Relaxed crystal structures

Lu3CuO5 (P63/mcm), relaxed in r2SCAN:
{"group": "P6_3/mcm", "cell": {"a": 6.328, "c": 5.944}, "sites": [["Lu", "6g", 0.3947, 0, 0.25], ["Cu", "2b", 0, 0, 0], ["O", "4d", "1/3", "2/3", 0], ["O", "6g", 0.7426, 0, 0.25]]}

Lu3CuO5 (P-6m2), relaxed in r2SCAN:
{"group": "P-6m2", "cell": {"a": 3.547, "c": 11.973}, "sites": [["Cu", "1a", 0, 0, 0], ["O", "2g", 0, 0, 0.1511], ["Lu", "2h", "1/3", "2/3", 0.2321], ["O", "2i", "2/3", "1/3", 0.3162], ["Lu", "1f", "2/3", "1/3", 0.5], ["O", "1d", "1/3", "2/3", 0.5]]}

Lu3CuO5 (P21/m), relaxed in r2SCAN:
{"group": "P2_1/m", "cell": {"a": 6.163, "b": 7.294, "c": 11.544, "beta": 98.22}, "sites": [["Lu", "2e", -0.0275, 0.25, 0.9846], ["Lu", "2b", 0.5, 0, 0], ["Lu", "4f", 0.2765, 0.9826, 0.2606], ["Lu", "2e", 0.7373, 0.25, 0.2531], ["Lu", "2e", 0.7793, 0.75, 0.292], ["Cu", "2c", 0, 0, 0.5], ["Cu", "2e", 0.4928, 0.25, 0.4816], ["O", "4f", 0.1901, 0.0483, 0.0749], ["O", "2e", 0.6804, 0.25, 0.0605], ["O", "2e", 0.0638, 0.75, 0.1995], ["O", "4f", 0.5979, 0.9583, 0.1898], ["O", "2e", 0.4309, 0.25, 0.3229], ["O", "2e", 0.4492, 0.75, 0.3624], ["O", "4f", 0.9705, 0.0363, 0.3433]]}

Lu3CuO5 (P31m), relaxed in r2SCAN:
{"group": "P31m", "cell": {"a": 6.135, "c": 11.9}, "sites": [["Cu", "3c", 0.6679, 0, 0], ["O", "3c", 0.6805, 0, 0.1519], ["O", "3c", 0.6544, 0, 0.8482], ["Lu", "1a", 0, 0, 0.249], ["Lu", "2b", "1/3", "2/3", 0.2245], ["Lu", "1a", 0, 0, 0.7806], ["Lu", "2b", "1/3", "2/3", 0.7594], ["O", "3c", 0.3541, 0, 0.3172], ["O", "3c", 0.3152, 0, 0.6833], ["Lu", "3c", 0.3324, 0, 0.5001], ["O", "1a", 0, 0, 0.4664], ["O", "2b", "1/3", "2/3", 0.519]]}

Lu3CuO5 (P21/c), relaxed in r2SCAN:
{"group": "P2_1/a", "cell": {"a": 6.219, "b": 14.52, "c": 11.713, "beta": 100.99}, "sites": [["Lu", "4e", 0.7469, 0.0566, -0.0143], ["Lu", "4e", 0.2296, 0.1762, 0.0061], ["Lu", "4e", 0.5271, 0.8118, 0.2857], ["Lu", "4e", 0.0158, 0.9211, 0.2651], ["Lu", "4e", 0.47, 0.057, 0.2636], ["Lu", "4e", 0.0028, 0.2019, 0.2536], ["Cu", "4e", 0.2016, 0.0534, 0.4929], ["Cu", "4e", 0.7543, 0.1749, 0.4807], ["O", "4e", 0.9248, 0.9514, 0.0838], ["O", "4e", 0.4757, 0.0711, 0.0752], ["O", "4e", 0.9024, 0.1876, 0.0521], ["O", "4e", 0.8044, 0.7953, 0.186], ["O", "4e", 0.3369, 0.9223, 0.1967], ["O", "4e", 0.2991, 0.1827, 0.1982], ["O", "4e", 0.2141, 0.8114, 0.3656], ["O", "4e", 0.7237, 0.9427, 0.3483], ["O", "4e", 0.1559, 0.0563, 0.3335], ["O", "4e", 0.7042, 0.1705, 0.325]]}

Lu3CuO5 (P-3c1), relaxed in r2SCAN:
{"group": "P-3c1", "cell": {"a": 5.68, "c": 25.231}, "sites": [["Lu", "2b", 0, 0, 0], ["Cu", "6e", 0.5, 0, 0], ["O", "12g", 0.3068, 0.9816, 0.059], ["Lu", "4d", "1/3", "2/3", 0.1139], ["Lu", "4d", "2/3", "1/3", 0.0969], ["O", "12g", 0.6507, 0.0289, 0.1551], ["Lu", "4d", "2/3", "1/3", 0.2195], ["Lu", "4c", 0, 0, 0.186], ["O", "6f", 0.289, 0, 0.25]]}

Lu3CuO5 (R-3), relaxed in r2SCAN:
{"group": "R-3", "cell": {"a": 5.663, "c": 104.929}, "sites": [["Lu", "6c", 0, 0, 0.02], ["Lu", "6c", 0, 0, 0.0504], ["Lu", "6c", 0, 0, 0.0909], ["Lu", "6c", 0, 0, 0.121], ["Lu", "6c", 0, 0, 0.3602], ["Lu", "6c", 0, 0, 0.4001], ["Lu", "6c", 0, 0, 0.4301], ["Lu", "6c", 0, 0, 0.4646], ["Lu", "6c", 0, 0, 0.6701], ["Lu", "6c", 0, 0, 0.7101], ["Lu", "6c", 0, 0, 0.7405], ["Lu", "6c", 0, 0, 0.7819], ["O", "18f", 0.6276, 0.6665, 0.0117], ["O", "18f", 0.7057, -0.0004, 0.0352], ["O", "18f", 0.9611, 0.3345, 0.0586], ["O", "18f", 0.0385, 0.6708, 0.082], ["O", "18f", 0.294, -0.0113, 0.1061], ["O", "18f", 0.3659, 0.3161, 0.1292], ["O", "6c", 0, 0, 0.4842], ["O", "6c", 0, 0, 0.1674], ["Cu", "18f", 0.1542, 0.316, 0.1577], ["Cu", "6c", 0, 0, 0.8128]]}

Lu2O3 (C2/m), relaxed in r2SCAN:
{"group": "C2/m", "cell": {"a": 5.787, "b": 9.928, "c": 5.569, "beta": 109.91}, "sites": [["Lu", "2b", 0, 0.5, 0], ["Lu", "2c", 0, 0, 0.5], ["Lu", "4h", 0, 0.6736, 0.5], ["O", "4i", 0.2932, 0, 0.2766], ["O", "8j", 0.2475, 0.3471, 0.2836]]}

Lu4Cu2O7 (P21/m), relaxed in r2SCAN:
{"group": "P2_1/m", "cell": {"a": 6.121, "b": 7.195, "c": 8.472, "beta": 89.85}, "sites": [["Lu", "4f", 0.3439, 0.9817, 0.1723], ["Lu", "2e", 0.8145, 0.25, 0.171], ["Lu", "2e", 0.8418, 0.75, 0.2134], ["Cu", "2c", 0, 0, 0.5], ["Cu", "2e", 0.4959, 0.25, 0.4774], ["O", "2e", 0.1437, 0.75, 0.0795], ["O", "4f", 0.6857, 0.9632, 0.0775], ["O", "2e", 0.4797, 0.25, 0.2623], ["O", "2e", 0.4889, 0.75, 0.3108], ["O", "4f", 0.0182, 0.0303, 0.2889]]}

Lu3CuO5 (P21/m), relaxed in r2SCAN:
{"group": "P2_1/m", "cell": {"a": 6.271, "b": 10.784, "c": 11.695, "beta": 102.2}, "sites": [["Lu", "4f", 0.7423, 0.0728, 0.9831], ["Lu", "2e", 0.2294, 0.25, 0.0077], ["Lu", "2e", 0.5265, 0.75, 0.2966], ["Lu", "4f", 0.0045, 0.9004, 0.2607], ["Lu", "4f", 0.4737, 0.0832, 0.2634], ["Lu", "2e", 0.0007, 0.25, 0.2567], ["Cu", "4f", 0.1971, 0.0661, 0.4917], ["Cu", "2e", 0.7713, 0.25, 0.4828], ["O", "4f", 0.927, 0.9268, 0.0752], ["O", "4f", 0.4835, 0.0938, 0.0804], ["O", "2e", 0.8891, 0.25, 0.0655], ["O", "2e", 0.767, 0.75, 0.1918], ["O", "4f", 0.3324, 0.8981, 0.2029], ["O", "2e", 0.2935, 0.25, 0.2], ["O", "2e", 0.1896, 0.75, 0.3609], ["O", "4f", 0.7263, 0.9397, 0.351], ["O", "4f", 0.1523, 0.0793, 0.3323], ["O", "2e", 0.702, 0.25, 0.3248]]}

Lu3CuO5 (Pm), relaxed in r2SCAN:
{"group": "Pm", "cell": {"a": 6.151, "b": 7.185, "c": 23.408, "beta": 95.07}, "sites": [["Lu", "2c", 0.365, 0.2662, 0.0626], ["Lu", "1a", 0.8395, 0, 0.0597], ["Lu", "1b", 0.8666, 0.5, 0.0777], ["Lu", "2c", 0.6348, 0.2339, 0.9371], ["Lu", "1b", 0.1664, 0.5, 0.9379], ["Lu", "1a", 0.1315, 0, 0.9215], ["Lu", "1a", 0.5812, 0, 0.1949], ["Lu", "1b", 0.5839, 0.5, 0.2033], ["Lu", "2c", 0.0861, 0.25, 0.1991], ["Lu", "2c", 0.4567, 0.2338, 0.3357], ["Lu", "1b", 0.9334, 0.5, 0.3384], ["Lu", "1a", 0.9484, 0, 0.3205], ["Lu", "2c", 0.8119, 0.2661, 0.4609], ["Lu", "1a", 0.3424, 0, 0.4604], ["Lu", "1b", 0.3188, 0.5, 0.4768], ["Lu", "1a", 0.0636, 0, 0.6986], ["Lu", "1b", 0.0706, 0.5, 0.702], ["Lu", "2c", 0.5665, 0.25, 0.698], ["Cu", "1a", 0.7133, 0, 0.5761], ["Cu", "1b", 0.713, 0.5, 0.5846], ["Cu", "2c", 0.1748, 0.2251, 0.5807], ["Cu", "1a", 0.4536, 0, 0.813], ["Cu", "1b", 0.4608, 0.5, 0.8216], ["Cu", "2c", 0.9192, 0.2755, 0.818], ["O", "1b", 0.1522, 0.5, 0.0294], ["O", "2c", 0.6956, 0.2845, 0.028], ["O", "1a", 0.5312, 0, 0.1002], ["O", "1b", 0.5186, 0.5, 0.1107], ["O", "2c", 0.0564, 0.2117, 0.1065], ["O", "1a", 0.8469, 0, 0.9691], ["O", "2c", 0.3042, 0.2142, 0.9715], ["O", "1b", 0.4847, 0.5, 0.901], ["O", "1a", 0.4736, 0, 0.8893], ["O", "2c", 0.9451, 0.2832, 0.8953], ["O", "2c", 0.4205, 0.25, 0.199], ["O", "1a", 0.9228, 0, 0.2167], ["O", "1b", 0.911, 0.5, 0.1815], ["O", "1a", 0.266, 0, 0.3689], ["O", "2c", 0.8108, 0.2156, 0.37], ["O", "1b", 0.5975, 0.5, 0.298], ["O", "1a", 0.5778, 0, 0.2875], ["O", "2c", 0.1189, 0.2882, 0.2917], ["O", "1b", 1.0029, 0.5, 0.4289], ["O", "2c", 0.4576, 0.2855, 0.4268], ["O", "1a", 0.686, 0, 0.4968], ["O", "1b", 0.683, 0.5, 0.5084], ["O", "2c", 0.1502, 0.2173, 0.5033], ["O", "1a", 0.7208, 0, 0.6543], ["O", "1b", 0.7236, 0.5, 0.6611], ["O", "2c", 0.2163, 0.2538, 0.658], ["O", "1a", 0.4154, 0, 0.7365], ["O", "1b", 0.4186, 0.5, 0.7432], ["O", "2c", 0.9119, 0.2463, 0.741]]}

Lu3CuO5 (Pnma), relaxed in r2SCAN:
{"group": "Pnma", "cell": {"a": 11.128, "b": 11.053, "c": 8.331}, "sites": [["Lu", "4c", 0.0546, 0.25, 0.1269], ["Lu", "4c", 0.0569, 0.25, 0.6238], ["Lu", "8d", 0.1043, 0.5649, 0.1265], ["Lu", "8d", 0.1072, 0.564, 0.6233], ["Cu", "8d", 0.2112, 0.1288, 0.3747], ["O", "4c", 0.4762, 0.25, 0.1249], ["O", "4c", 0.4909, 0.25, 0.6247], ["O", "8d", 0.0455, 0.5764, 0.3751], ["O", "8d", 0.0472, 0.5723, 0.8748], ["O", "8d", 0.203, 0.1149, 0.1538], ["O", "8d", 0.2062, 0.1158, 0.5959]]}

Lu3CuO5 (P21/c), relaxed in r2SCAN:
{"group": "P2_1/c", "cell": {"a": 5.946, "b": 11.037, "c": 8.346, "beta": 110.53}, "sites": [["Lu", "4e", 0.1136, 0.2491, 0.4036], ["Lu", "4e", 0.2104, 0.565, 0.4285], ["Lu", "4e", 0.2111, 0.5653, 0.9266], ["Cu", "4e", 0.4183, 0.1216, 0.2287], ["O", "4e", 0.9693, 0.2513, 0.1175], ["O", "4e", 0.0911, 0.5767, 0.6477], ["O", "4e", 0.0909, 0.5723, 0.1476], ["O", "4e", 0.4101, 0.1155, 0.446], ["O", "4e", 0.4104, 0.1157, 0.0073]]}
